Relaxed point defects in LaOS (Cmce)

Each is one defect in a periodic cell, named by the atoms that it adds and removes. Nearby atoms may have rearranged, and its site needn't be the most stable one. Unless it was free, the lattice is the bulk crystal's, which may come from another functional.

O in place of one La atom (La23O25S24, charge -1), loosely relaxed in r2SCAN:
72
Lattice="0 0 11.8907 6.6346 -8.9255 5.9453 6.6346 8.9255 5.9453" pbc="T T T"
La 2.171 -2.922 2.997
O 3.318 -4.401 4.499
O 3.272 1.546 4.501
O 3.288 -1.428 4.55
La 4.446 3.007 5.926
La 4.45 -2.921 5.994
La 2.138 0.026 5.957
S 6.654 -6.764 6.705
S 6.632 -0.686 6.705
S 6.577 5.289 6.682
O 3.266 -1.456 7.422
O 3.299 1.508 7.383
S 6.628 -3.801 8.135
S 6.652 2.341 8.203
S 6.647 8.185 8.189
La 8.812 -5.977 8.87
La 4.441 -5.931 8.949
La 8.759 0.02 8.942
La 4.55 0.158 8.883
La 4.44 5.961 8.943
S 6.591 -8.194 9.632
S 6.788 -2.318 9.585
S 6.638 3.799 9.693
O 4.04 -1.755 10.111
O 3.6 1.735 10.185
O 9.928 -4.402 10.413
O 9.935 -1.415 10.426
O 9.943 1.543 10.434
O 2.714 -1.623 10.835
S 6.632 -5.264 11.183
S 6.694 0.745 11.164
S 6.589 6.771 11.176
La 8.774 -2.961 11.904
La 11.127 0.014 11.912
La 4.468 2.929 11.919
La 8.787 3.011 11.917
La 4.468 -2.983 12.013
S 6.68 -0.735 12.638
S 6.627 5.306 12.647
S 6.581 -6.73 12.654
O 9.93 -4.47 13.383
O 9.94 -1.506 13.391
O 9.943 1.464 13.391
O 9.948 4.449 13.404
O 3.505 1.645 13.534
O 3.631 -1.74 13.693
S 6.718 2.311 14.15
S 6.637 -3.771 14.17
S 6.58 8.236 14.181
La 4.471 0.024 14.817
La 8.811 -5.953 14.906
La 4.439 -5.94 14.891
La 8.75 0.009 14.865
La 8.792 6.003 14.947
S 6.647 -8.156 15.631
S 6.628 -2.284 15.632
S 6.606 3.8 15.606
O 9.898 -4.366 16.368
O 9.915 -1.433 16.358
O 9.908 1.506 16.367
O 9.919 4.408 16.383
S 6.597 -5.3 17.145
S 6.607 0.761 17.083
S 6.536 6.726 17.096
La 11.049 0.015 17.848
La 8.736 2.997 17.839
La 8.748 -2.978 17.852
O 9.919 -4.421 19.319
O 9.91 -1.486 19.33
O 9.914 1.459 19.338
O 9.87 4.367 19.372
La 11.058 -2.955 20.812

O in place of one La atom (La23O25S24, charge -3), loosely relaxed in r2SCAN:
72
Lattice="0 0 11.8907 6.6346 -8.9255 5.9453 6.6346 8.9255 5.9453" pbc="T T T"
O 3.317 -4.397 4.507
O 3.254 1.552 4.503
O 3.266 -1.414 4.567
La 4.454 3.008 5.923
La 4.452 -2.914 5.992
La 2.093 0.028 5.964
S 6.582 -6.621 6.74
S 6.643 -0.676 6.706
S 6.59 5.185 6.738
O 3.261 -1.459 7.437
O 3.297 1.503 7.375
S 6.625 -3.706 8.196
S 6.674 2.244 8.204
S 6.605 8.141 8.246
La 8.751 -5.979 8.866
La 4.496 -5.917 8.945
La 8.798 0.025 8.938
La 4.55 0.146 8.865
La 4.494 5.948 8.926
La 8.779 5.995 8.938
S 6.739 -2.176 9.619
S 6.595 -8.164 9.664
S 6.65 3.739 9.668
O 3.868 -1.642 10.209
O 3.578 1.715 10.182
O 9.921 -4.405 10.4
O 9.958 -1.406 10.414
O 9.976 1.553 10.434
O 2.573 -1.718 10.964
S 6.637 -5.193 11.135
S 6.707 0.741 11.146
S 6.59 6.653 11.147
La 8.779 -2.936 11.886
La 11.228 0.014 11.901
La 4.475 2.914 11.91
La 8.799 2.993 11.922
La 4.48 -2.976 12.004
S 6.685 -0.712 12.649
S 6.592 -6.615 12.678
S 6.626 5.229 12.686
O 9.929 -4.474 13.362
O 9.967 -1.51 13.376
O 9.98 1.456 13.381
O 9.948 4.452 13.401
O 3.493 1.645 13.532
O 3.66 -1.756 13.723
S 6.724 2.204 14.139
S 6.572 8.18 14.148
S 6.656 -3.703 14.185
La 4.468 0.03 14.84
La 4.46 5.951 14.846
La 8.77 -5.951 14.905
La 4.492 -5.926 14.888
La 8.793 0.009 14.857
La 8.746 6.009 14.96
S 6.593 -8.122 15.557
S 6.644 -2.179 15.619
S 6.602 3.739 15.559
O 9.914 -4.371 16.361
O 9.953 -1.437 16.357
O 9.943 1.506 16.366
O 9.929 4.416 16.378
S 6.6 -5.196 17.095
S 6.62 0.76 17.072
S 6.413 6.556 17.07
La 8.742 -2.969 17.832
La 11.124 0.012 17.843
La 8.753 2.979 17.839
O 9.904 -4.437 19.296
O 9.93 -1.495 19.312
O 9.958 1.456 19.325
O 9.885 4.366 19.357

O in place of one La atom (La23O25S24, charge -5), loosely relaxed in r2SCAN:
72
Lattice="0 0 11.8907 6.6346 -8.9255 5.9453 6.6346 8.9255 5.9453" pbc="T T T"
O 3.244 -1.447 4.454
O 3.231 1.541 4.536
La 4.423 -2.898 5.935
La 2.118 0 5.964
La 4.426 2.885 5.976
S 6.545 -6.624 6.734
S 6.609 -0.708 6.711
S 6.565 5.132 6.694
O 3.169 -1.598 7.34
O 3.19 1.478 7.358
S 6.513 -3.668 8.207
S 6.641 2.16 8.241
S 6.566 8.149 8.232
La 4.457 -5.946 8.932
La 8.823 -0.014 8.909
La 8.717 5.923 8.926
La 8.662 -5.885 8.994
La 4.462 5.923 8.952
La 4.385 0.063 9.425
S 6.542 -8.212 9.7
S 6.708 -2.19 9.674
S 6.613 3.646 9.711
O 3.498 2.042 9.973
O 3.292 -1.786 10.184
O 9.94 -4.4 10.431
O 10.026 -1.444 10.375
O 10.057 1.549 10.379
O 9.926 4.494 10.4
S 6.535 -5.124 11.178
S 6.552 6.638 11.166
S 7.176 0.539 11.286
O 4.442 0.336 11.699
La 8.818 -2.924 11.891
La 4.366 -2.825 11.851
La 11.235 0.003 11.878
La 4.37 2.614 11.939
La 8.817 2.948 11.877
S 6.519 -6.657 12.597
S 6.557 5.128 12.614
S 6.817 -0.876 12.746
O 9.92 -4.449 13.336
O 10.014 -1.519 13.37
O 10.001 1.431 13.379
O 9.934 4.38 13.357
O 3.412 -1.778 13.576
O 3.221 1.722 13.701
S 6.544 -3.666 14.123
S 6.696 2.169 14.081
S 6.545 8.197 14.1
La 4.335 0.015 14.598
La 4.476 -5.925 14.833
La 8.646 -5.851 14.776
La 8.79 -0.016 14.837
La 4.467 5.895 14.829
La 8.684 5.9 14.815
S 6.609 -8.153 15.558
S 6.594 -2.209 15.624
S 6.548 3.643 15.559
O 9.769 -4.243 16.29
O 9.942 -1.406 16.342
O 9.923 1.499 16.348
O 9.854 4.382 16.337
S 6.532 -5.171 17.118
S 6.609 0.72 17.064
S 6.532 6.569 17.063
La 8.724 -2.983 17.847
La 11.101 -0.007 17.821
La 8.732 2.961 17.828
O 9.954 -1.509 19.31
O 9.945 1.44 19.303
O 9.862 4.354 19.314
O 9.827 -4.414 19.351

O in place of one La atom (La23O25S24, charge -2, atomic moments summing to 0.7 μB), loosely relaxed in r2SCAN:
72
Lattice="0 0 11.8907 6.6346 -8.9255 5.9453 6.6346 8.9255 5.9453" pbc="T T T"
O 3.304 -4.396 4.507
O 3.263 1.548 4.504
O 3.27 -1.421 4.551
La 4.448 3.005 5.93
La 4.44 -2.913 5.992
La 2.111 0.029 5.961
S 6.622 -6.691 6.72
S 6.627 -0.678 6.714
S 6.581 5.243 6.706
O 3.243 -1.458 7.42
O 3.288 1.507 7.384
S 6.631 -3.766 8.152
S 6.654 2.283 8.211
S 6.62 8.177 8.228
La 8.794 -5.975 8.873
La 8.781 0.021 8.942
La 4.528 0.15 8.885
La 4.462 5.958 8.94
La 8.781 6 8.941
La 4.453 -5.927 8.956
S 6.806 -2.262 9.581
S 6.588 -8.167 9.657
S 6.639 3.762 9.686
O 4.061 -1.803 10.076
O 3.592 1.734 10.192
O 9.929 -4.403 10.413
O 9.959 -1.41 10.426
O 9.955 1.546 10.442
O 2.746 -1.613 10.811
S 6.632 -5.213 11.161
S 6.693 0.727 11.156
S 6.589 6.718 11.166
La 8.783 -2.948 11.897
La 11.176 0.015 11.909
La 4.471 2.932 11.922
La 8.789 2.997 11.924
La 4.462 -2.986 12.017
S 6.674 -0.741 12.643
S 6.583 -6.661 12.662
S 6.628 5.269 12.667
O 9.929 -4.47 13.378
O 9.953 -1.504 13.386
O 9.96 1.457 13.389
O 9.946 4.449 13.408
O 3.497 1.645 13.534
O 3.613 -1.734 13.69
S 6.717 2.247 14.137
S 6.642 -3.736 14.181
S 6.576 8.222 14.165
La 4.461 0.029 14.83
La 4.451 -5.93 14.895
La 8.8 -5.946 14.91
La 8.768 0.008 14.865
La 4.447 5.96 14.862
La 8.764 5.991 14.946
S 6.621 -8.125 15.592
S 6.629 -2.235 15.632
S 6.601 3.757 15.578
O 9.902 -4.364 16.37
O 9.931 -1.432 16.36
O 9.917 1.503 16.37
O 9.9 4.406 16.391
S 6.593 -5.245 17.123
S 6.606 0.755 17.079
S 6.509 6.657 17.078
La 8.735 2.987 17.844
La 8.755 -2.97 17.852
La 11.084 0.016 17.85
O 9.914 -4.427 19.315
O 9.925 -1.487 19.328
O 9.932 1.459 19.337
O 9.869 4.368 19.372

O in place of one S atom (La24O25S23, charge -2), loosely relaxed in r2SCAN:
72
Lattice="0 0 11.8907 6.6346 -8.9255 5.9453 6.6346 8.9255 5.9453" pbc="T T T"
O 3.304 -4.43 4.436
O 3.342 -1.494 4.446
O 3.293 1.479 4.454
La 4.566 -3.048 5.909
La 4.429 2.98 5.909
La 2.176 -0.052 5.965
S 6.634 5.172 6.617
S 6.635 -0.773 6.679
O 3.349 -4.501 7.395
O 3.372 -1.553 7.434
O 3.305 1.451 7.436
O 6.634 -6.477 7.887
S 6.634 2.313 8.121
S 6.635 8.134 8.131
S 6.635 -3.612 8.243
La 4.711 -6.011 8.828
La 8.557 -6.008 8.828
La 4.491 0.025 8.905
La 8.779 0.027 8.904
La 4.495 5.956 8.905
La 8.772 5.955 8.901
S 6.634 3.748 9.65
S 6.636 -2.132 9.727
S 6.635 -8.544 9.854
O 3.329 -4.384 10.415
O 9.942 -4.385 10.418
O 3.3 -1.413 10.398
O 9.971 -1.412 10.397
O 3.312 1.528 10.388
O 9.963 1.529 10.389
S 6.636 0.861 11.098
S 6.635 -5.205 11.194
S 6.635 6.674 11.301
La 4.491 -2.947 11.872
La 8.78 -2.948 11.876
La 2.127 0.015 11.864
La 11.142 0.016 11.864
La 4.466 2.98 11.894
La 8.804 2.981 11.892
S 6.636 -6.757 12.596
S 6.635 -0.629 12.572
S 6.636 5.09 12.698
O 3.279 1.433 13.325
O 9.984 1.434 13.32
O 3.333 -4.471 13.384
O 9.937 -4.472 13.383
O 3.291 -1.502 13.355
O 9.976 -1.502 13.36
S 6.635 -3.575 13.979
S 6.634 2.2 14.146
S 6.637 8.229 14.189
La 4.449 5.908 14.842
La 8.82 5.909 14.841
La 4.556 -5.91 14.895
La 8.717 -5.912 14.895
La 4.469 0.021 14.863
La 8.8 0.023 14.865
S 6.635 -2.137 15.491
S 6.634 3.66 15.649
S 6.637 -8.098 15.676
O 9.966 -4.431 16.333
O 9.929 -1.491 16.337
O 9.976 1.479 16.35
S 6.638 -5.232 16.966
S 6.632 0.749 17.131
S 6.634 6.687 17.06
La 8.705 -3.044 17.801
La 8.838 2.984 17.8
La 11.093 -0.051 17.858
O 9.919 -4.5 19.283
O 9.898 -1.553 19.33
O 9.962 1.455 19.324

O in place of one S atom (La24O25S23, charge -4), loosely relaxed in r2SCAN:
72
Lattice="0 0 11.8907 6.6346 -8.9255 5.9453 6.6346 8.9255 5.9453" pbc="T T T"
O 3.309 1.476 4.431
O 3.362 -1.457 4.481
La 4.5 -3.045 5.921
La 2.145 -0.011 5.925
La 4.449 3.016 5.872
S 6.609 -0.745 6.713
S 6.622 5.564 6.876
O 7.498 -7.217 7.212
O 3.267 -1.566 7.406
O 3.244 1.438 7.424
S 6.627 -3.907 7.939
S 6.594 2.299 8.113
S 6.54 8.137 8.5
La 8.672 -6.11 8.718
La 4.518 -5.92 8.948
La 4.392 -0.024 8.905
La 8.786 -0.031 8.892
La 8.775 6.02 8.944
S 6.613 -2.494 9.528
S 6.628 3.804 9.571
S 6.545 -8.154 9.901
O 3.315 -4.448 10.388
O 9.913 -4.412 10.404
O 3.274 -1.479 10.358
O 9.99 -1.433 10.399
O 9.938 1.502 10.412
O 3.319 1.568 10.389
O 9.894 4.503 10.414
S 6.608 0.638 10.807
S 6.59 -5.11 11.234
S 6.603 6.552 11.214
La 8.774 -2.97 11.847
La 4.41 -2.913 11.874
La 11.174 0.018 11.871
La 4.607 2.942 11.895
La 8.764 2.924 11.938
La 2.024 0.213 12.035
S 6.605 -0.904 12.214
S 6.588 -6.629 12.689
S 6.657 5.109 12.754
O 9.943 -1.46 13.34
O 3.351 4.406 13.325
O 9.909 -4.479 13.373
O 3.307 -1.457 13.416
O 3.586 1.473 13.361
O 10.132 1.491 13.375
O 9.941 4.406 13.407
S 6.819 1.856 13.759
S 6.608 -3.477 13.996
S 6.603 8.19 14.133
La 4.61 0.044 14.836
La 8.777 0.068 14.821
La 4.486 -5.897 14.898
La 8.719 -5.914 14.91
La 11.076 -2.948 14.872
La 4.506 5.852 14.897
La 8.705 5.919 14.91
S 6.68 -2.094 15.55
S 6.6 -8.099 15.573
S 6.567 3.993 16.002
O 9.951 -4.424 16.345
O 9.916 -1.44 16.364
O 9.934 1.558 16.351
S 6.513 -5.218 16.921
S 6.641 0.771 17.133
S 6.655 6.943 17.212
La 8.751 -3.057 17.818
La 8.703 3.033 17.811
La 11.075 -0.012 17.859
O 9.922 -1.567 19.318
O 9.913 1.442 19.321
O 9.902 4.46 19.326

O in place of one S atom (La24O25S23, charge -3, atomic moments summing to 0.6 μB), loosely relaxed in r2SCAN:
72
Lattice="0 0 11.8907 6.6346 -8.9255 5.9453 6.6346 8.9255 5.9453" pbc="T T T"
O 3.3 1.477 4.437
O 3.338 -1.465 4.473
La 4.512 -3.035 5.912
La 2.137 -0.01 5.93
La 4.437 2.996 5.888
S 6.608 -0.745 6.719
S 6.61 5.41 6.77
O 7.505 -7.215 7.204
O 3.283 -1.549 7.413
O 3.254 1.446 7.427
S 6.617 -3.844 8.004
S 6.602 2.283 8.126
S 6.535 8.113 8.403
La 8.662 -6.113 8.715
La 4.511 -5.932 8.94
La 4.417 -0.005 8.919
La 8.772 -0.013 8.9
La 4.452 5.961 8.915
La 8.76 6.006 8.926
S 6.626 -2.417 9.572
S 6.626 3.786 9.587
S 6.539 -8.223 9.842
O 3.331 -4.441 10.389
O 9.949 -4.398 10.416
O 3.295 -1.47 10.362
O 9.982 -1.419 10.398
O 9.941 1.515 10.41
O 3.315 1.572 10.386
O 9.884 4.5 10.411
S 6.628 0.716 10.934
S 6.604 -5.134 11.208
S 6.598 6.583 11.208
La 8.775 -2.968 11.851
La 4.432 -2.903 11.882
La 11.172 0.012 11.867
La 8.777 2.947 11.921
La 4.566 2.968 11.887
La 2.019 0.201 12.03
S 6.638 -0.811 12.366
S 6.592 -6.66 12.649
S 6.653 5.14 12.734
O 9.952 -1.478 13.34
O 3.328 4.418 13.323
O 9.909 -4.488 13.372
O 3.299 -1.469 13.413
O 3.585 1.463 13.355
O 10.094 1.479 13.362
O 9.946 4.409 13.396
S 6.77 2.014 13.943
S 6.617 -3.51 14.008
S 6.605 8.21 14.154
La 8.792 0.038 14.828
La 4.509 -5.891 14.903
La 8.706 -5.911 14.912
La 4.58 0.022 14.854
La 4.48 5.88 14.869
La 8.74 5.942 14.889
S 6.671 -2.103 15.543
S 6.601 -8.087 15.6
S 6.608 3.854 15.821
O 9.94 -4.419 16.341
O 9.937 1.548 16.348
O 9.917 -1.445 16.351
S 6.5 -5.194 16.968
S 6.646 0.754 17.135
S 6.634 6.828 17.129
La 8.721 -3.047 17.809
La 8.742 3.016 17.825
La 11.08 -0.018 17.857
O 9.909 -1.557 19.318
O 9.917 1.451 19.322
O 9.916 4.46 19.326

S in place of one La atom (La23O24S25, charge +1, atomic moments summing to 1.4 μB), loosely relaxed in r2SCAN:
72
Lattice="0 0 11.8907 6.6346 -8.9255 5.9453 6.6346 8.9255 5.9453" pbc="T T T"
O 3.322 -4.45 4.46
O 3.299 -1.461 4.534
O 3.269 1.518 4.531
La 4.494 -2.998 5.925
La 2.136 -0.008 5.943
La 4.469 2.994 5.925
S 6.668 -0.761 6.632
S 6.67 -6.745 6.692
S 6.608 5.244 6.664
O 3.382 -1.516 7.512
O 3.339 1.458 7.512
S 6.65 2.271 8.134
S 6.615 -3.732 8.164
S 6.653 8.152 8.181
La 4.676 0.014 8.708
La 8.776 -5.984 8.904
La 4.487 -5.945 8.902
La 8.773 -0.006 8.922
La 4.475 5.927 8.917
La 8.791 5.962 8.913
S 6.608 -8.225 9.637
S 6.562 -2.257 9.649
S 6.612 3.711 9.65
O 9.946 -4.423 10.411
O 3.3 -4.32 10.394
O 9.943 -1.455 10.404
O 9.95 1.496 10.406
O 3.291 4.388 10.398
O 3.235 -1.172 10.521
O 3.186 1.279 10.545
S 6.613 -5.244 11.137
S 6.578 0.747 11.115
S 6.614 6.698 11.147
S 2.578 0.032 11.279
La 8.762 -2.961 11.878
La 11.177 -0.019 11.896
La 8.774 2.945 11.872
La 4.538 -3.007 12.01
La 4.531 2.999 12.024
S 6.626 -6.712 12.619
S 6.647 -0.722 12.608
S 6.64 5.228 12.627
O 9.896 -4.513 13.377
O 9.956 -1.541 13.373
O 9.977 1.443 13.365
O 9.91 4.428 13.377
O 3.541 -1.707 13.549
O 3.509 1.645 13.518
S 6.64 -3.758 14.125
S 6.714 2.246 14.131
S 6.62 8.178 14.112
La 8.707 -5.913 14.835
La 4.473 -0.003 14.822
La 8.777 -0.005 14.843
La 8.735 5.906 14.822
La 4.476 -5.978 14.86
La 4.475 5.966 14.872
S 6.618 -8.176 15.547
S 6.645 -2.27 15.592
S 6.632 3.738 15.592
O 9.942 -1.485 16.342
O 9.943 1.54 16.337
S 6.612 -5.264 17.117
S 6.624 0.746 17.072
S 6.665 6.699 17.072
La 8.763 -3 17.829
La 11.091 -0.005 17.83
La 8.767 2.988 17.818
O 9.954 -4.446 19.316
O 9.928 -1.518 19.319
O 9.929 1.44 19.312
O 9.951 4.378 19.306

S in place of one La atom (La23O24S25, charge -1), loosely relaxed in r2SCAN:
72
Lattice="0 0 11.8907 6.6346 -8.9255 5.9453 6.6346 8.9255 5.9453" pbc="T T T"
O 3.271 -1.451 4.513
O 3.252 1.52 4.518
La 4.466 -2.986 5.914
La 2.103 -0.004 5.93
La 4.462 2.98 5.927
S 6.593 -6.632 6.738
S 6.656 -0.749 6.655
S 6.589 5.205 6.682
O 3.267 4.396 7.431
O 3.343 -1.521 7.461
O 3.321 1.446 7.462
S 6.599 -3.707 8.19
S 6.645 2.206 8.15
S 6.586 8.118 8.262
La 4.611 -0.006 8.752
La 8.729 -5.955 8.909
La 4.487 -5.93 8.908
La 8.801 0.002 8.931
La 4.492 5.908 8.92
La 8.748 5.943 8.902
S 6.607 -2.201 9.647
S 6.609 3.686 9.632
S 6.589 -8.177 9.669
O 9.942 -4.417 10.415
O 3.287 -4.341 10.401
O 9.964 -1.448 10.41
O 3.241 -1.271 10.407
O 3.263 1.328 10.433
O 9.968 1.511 10.415
O 3.286 4.399 10.414
O 9.936 4.48 10.409
S 6.604 -5.198 11.128
S 6.637 0.732 11.11
S 6.598 6.615 11.127
S 3.046 0.017 11.459
La 8.778 -2.955 11.892
La 11.24 -0.011 11.889
La 8.781 2.937 11.887
La 4.511 -2.977 11.974
La 4.508 2.971 12.002
S 6.682 -0.717 12.621
S 6.621 -6.636 12.653
S 6.631 5.195 12.67
O 9.979 -1.548 13.37
O 9.985 1.435 13.365
O 9.911 4.433 13.376
O 3.46 1.697 13.546
O 3.52 -1.745 13.569
S 6.643 -3.739 14.144
S 6.702 2.181 14.133
S 6.606 8.174 14.095
La 4.442 0.002 14.788
La 8.794 -0.013 14.834
La 4.488 -5.969 14.855
La 8.708 -5.97 14.871
La 4.493 5.963 14.864
La 8.709 5.957 14.851
S 6.595 -8.142 15.518
S 6.634 -2.211 15.574
S 6.623 3.712 15.561
O 9.946 -1.483 16.346
O 9.939 1.533 16.345
S 6.611 6.629 17.034
S 6.595 -5.214 17.084
S 6.613 0.72 17.053
La 8.761 -2.992 17.825
La 11.121 -0.009 17.829
La 8.757 2.984 17.822
O 9.936 -4.433 19.305
O 9.933 -1.515 19.313
O 9.939 1.439 19.301
O 9.943 4.37 19.29

S in place of one La atom (La23O24S25, charge -3), loosely relaxed in r2SCAN:
72
Lattice="0 0 11.8907 6.6346 -8.9255 5.9453 6.6346 8.9255 5.9453" pbc="T T T"
O 3.233 1.538 4.439
O 3.251 -1.45 4.536
La 2.071 -0.003 5.923
La 4.438 2.924 5.92
La 4.432 -2.952 5.962
S 6.592 -0.723 6.713
S 6.587 5.194 6.687
S 6.546 -6.597 6.762
O 3.234 1.429 7.297
O 3.244 -1.526 7.413
S 6.564 -3.705 8.216
S 6.653 2.19 8.176
S 6.612 8.116 8.253
La 4.45 -5.935 8.931
La 8.789 0.001 8.934
La 4.491 5.939 8.924
La 8.753 5.883 8.919
La 8.665 -5.888 8.955
La 4.451 0.009 8.967
S 6.696 -2.184 9.647
S 6.646 3.698 9.624
S 6.558 -8.176 9.652
O 3.838 1.999 9.848
O 3.45 -1.605 10.299
O 9.911 -4.414 10.405
O 9.982 -1.435 10.411
O 9.987 1.518 10.418
O 9.934 4.47 10.437
S 6.581 -5.187 11.124
S 6.716 0.716 11.132
S 6.57 6.61 11.126
La 4.456 2.928 11.799
La 4.472 -2.943 11.884
La 8.785 -2.935 11.892
La 11.231 0.004 11.89
La 8.773 2.944 11.894
S 3.123 0.417 12.279
S 6.566 -6.633 12.639
S 6.711 -0.734 12.635
S 6.591 5.181 12.661
O 9.934 -4.483 13.334
O 9.986 -1.52 13.369
O 9.951 1.438 13.37
O 9.911 4.418 13.381
O 3.236 1.64 13.504
O 3.801 -2.054 13.826
S 6.654 -3.72 14.148
S 6.612 2.162 14.117
S 6.571 8.17 14.116
La 4.488 -5.96 14.847
La 8.761 -5.934 14.819
La 4.428 -0.095 14.787
La 8.769 -0.014 14.841
La 4.471 5.932 14.84
La 8.754 5.995 14.915
S 6.626 -8.13 15.526
S 6.64 -2.207 15.59
S 6.569 3.691 15.553
O 9.934 -1.436 16.344
O 9.913 1.498 16.348
O 9.888 -4.329 16.369
O 9.88 4.443 16.363
S 6.558 6.61 17.034
S 6.594 -5.212 17.081
S 6.574 0.69 17.056
La 8.722 -2.973 17.837
La 11.109 -0.01 17.826
La 8.721 2.945 17.837
O 9.873 -4.456 19.319
O 9.926 -1.523 19.31
O 9.944 1.403 19.312
O 9.864 4.274 19.31

S in place of one La atom (La23O24S25, charge -5), loosely relaxed in r2SCAN:
72
Lattice="0 0 11.8907 6.6346 -8.9255 5.9453 6.6346 8.9255 5.9453" pbc="T T T"
O 3.342 -4.421 4.475
O 3.237 1.512 4.474
O 3.273 -1.421 4.601
La 4.512 2.904 5.883
La 4.51 -2.87 6.011
La 2.083 0.006 5.959
S 6.542 -6.576 6.718
S 6.596 5.173 6.71
S 6.58 -1.037 7.087
O 3.293 1.439 7.343
O 3.201 -1.516 7.427
O 3.34 4.428 7.415
S 6.644 2.193 8.169
S 6.639 8.163 8.167
S 6.578 -3.885 8.461
La 8.746 -6.003 8.87
La 4.466 -5.936 8.948
La 8.694 -0.047 8.9
La 4.5 0.052 8.942
La 4.472 5.98 8.941
La 8.816 5.961 8.961
S 6.573 -8.138 9.585
S 6.668 3.705 9.632
S 6.654 -2.407 9.934
O 3.798 2.001 9.987
O 3.418 -1.749 10.185
O 9.929 -4.45 10.402
O 9.938 -1.446 10.41
O 9.969 1.521 10.408
S 6.579 6.772 11.021
S 6.716 0.743 11.149
S 6.592 -5.346 11.233
S 3.08 -0.556 11.393
La 8.795 -2.998 11.911
La 11.184 -0.004 11.887
La 4.466 2.986 11.883
La 8.803 2.986 11.854
La 4.468 -2.986 12.001
S 6.566 5.339 12.549
S 6.728 -0.73 12.626
S 6.579 -6.756 12.785
O 9.974 -1.521 13.373
O 9.961 1.45 13.364
O 9.919 4.441 13.371
O 3.471 1.63 13.492
O 3.862 -1.95 13.92
S 6.699 2.391 13.862
S 6.67 -3.679 14.164
S 6.551 8.136 14.202
La 4.471 -5.97 14.847
La 4.526 0.041 14.84
La 4.432 5.944 14.838
La 8.656 5.887 14.796
La 8.804 -5.917 14.856
La 8.713 0.059 14.879
S 6.53 3.868 15.32
S 6.594 -8.153 15.6
S 6.658 -2.164 15.623
O 9.835 4.417 16.341
O 9.857 -4.273 16.356
O 9.923 -1.389 16.356
O 9.955 1.508 16.365
S 6.621 1.06 16.727
S 6.511 6.541 17.023
S 6.592 -5.164 17.067
La 11.108 0.01 17.842
La 8.677 2.925 17.798
La 8.668 -2.905 17.861
O 9.851 -4.424 19.303
O 9.928 -1.492 19.31
O 9.908 1.416 19.318
O 9.88 4.321 19.317

S in place of one La atom (La23O24S25, charge +2, atomic moments summing to 0.7 μB), loosely relaxed in r2SCAN:
72
Lattice="0 0 11.8907 6.6346 -8.9255 5.9453 6.6346 8.9255 5.9453" pbc="T T T"
O 3.326 -4.455 4.458
O 3.309 -1.466 4.531
O 3.274 1.516 4.528
La 4.499 -3.003 5.922
La 2.167 -0.012 5.947
La 4.467 2.999 5.921
S 6.675 -0.761 6.625
S 6.688 -6.792 6.686
S 6.606 5.286 6.653
O 3.399 -1.515 7.508
O 3.352 1.462 7.511
S 6.65 2.314 8.138
S 6.68 8.163 8.15
S 6.613 -3.768 8.154
La 4.692 0.017 8.704
La 8.792 -5.986 8.9
La 4.466 -5.948 8.902
La 8.764 -0.007 8.924
La 4.451 5.933 8.92
La 8.814 5.96 8.913
S 6.611 -8.241 9.612
S 6.557 -2.296 9.641
S 6.614 3.748 9.658
O 9.935 -4.424 10.413
O 3.306 -4.324 10.391
O 9.927 -1.46 10.407
O 9.938 1.495 10.405
O 3.29 4.387 10.396
O 3.259 -1.169 10.523
O 3.203 1.276 10.546
S 6.581 0.751 11.117
S 6.613 6.746 11.146
S 6.613 -5.292 11.152
S 2.618 0.032 11.295
La 8.749 -2.966 11.881
La 11.134 -0.014 11.894
La 8.772 2.954 11.87
La 4.538 -3.012 12.014
La 4.528 3.003 12.025
S 6.622 -6.766 12.617
S 6.648 -0.722 12.608
S 6.643 5.274 12.612
O 9.896 -4.511 13.379
O 9.944 -1.538 13.375
O 9.962 1.448 13.367
O 9.91 4.433 13.378
O 3.546 -1.706 13.545
O 3.515 1.642 13.515
S 6.638 -3.799 14.119
S 6.715 2.301 14.141
S 6.615 8.189 14.132
La 8.729 -5.918 14.837
La 4.483 -0.005 14.815
La 8.758 -0.004 14.842
La 8.765 5.918 14.825
La 4.454 -5.987 14.857
La 4.452 5.969 14.875
S 6.63 -8.189 15.572
S 6.645 -2.316 15.589
S 6.632 3.784 15.606
O 9.924 -1.485 16.341
O 9.93 1.538 16.337
S 6.612 -5.312 17.132
S 6.621 0.751 17.068
S 6.678 6.744 17.083
La 8.76 -3.009 17.831
La 11.054 -0.006 17.833
La 8.762 2.996 17.815
O 9.955 -4.445 19.319
O 9.914 -1.519 19.319
O 9.91 1.442 19.311
O 9.948 4.376 19.308
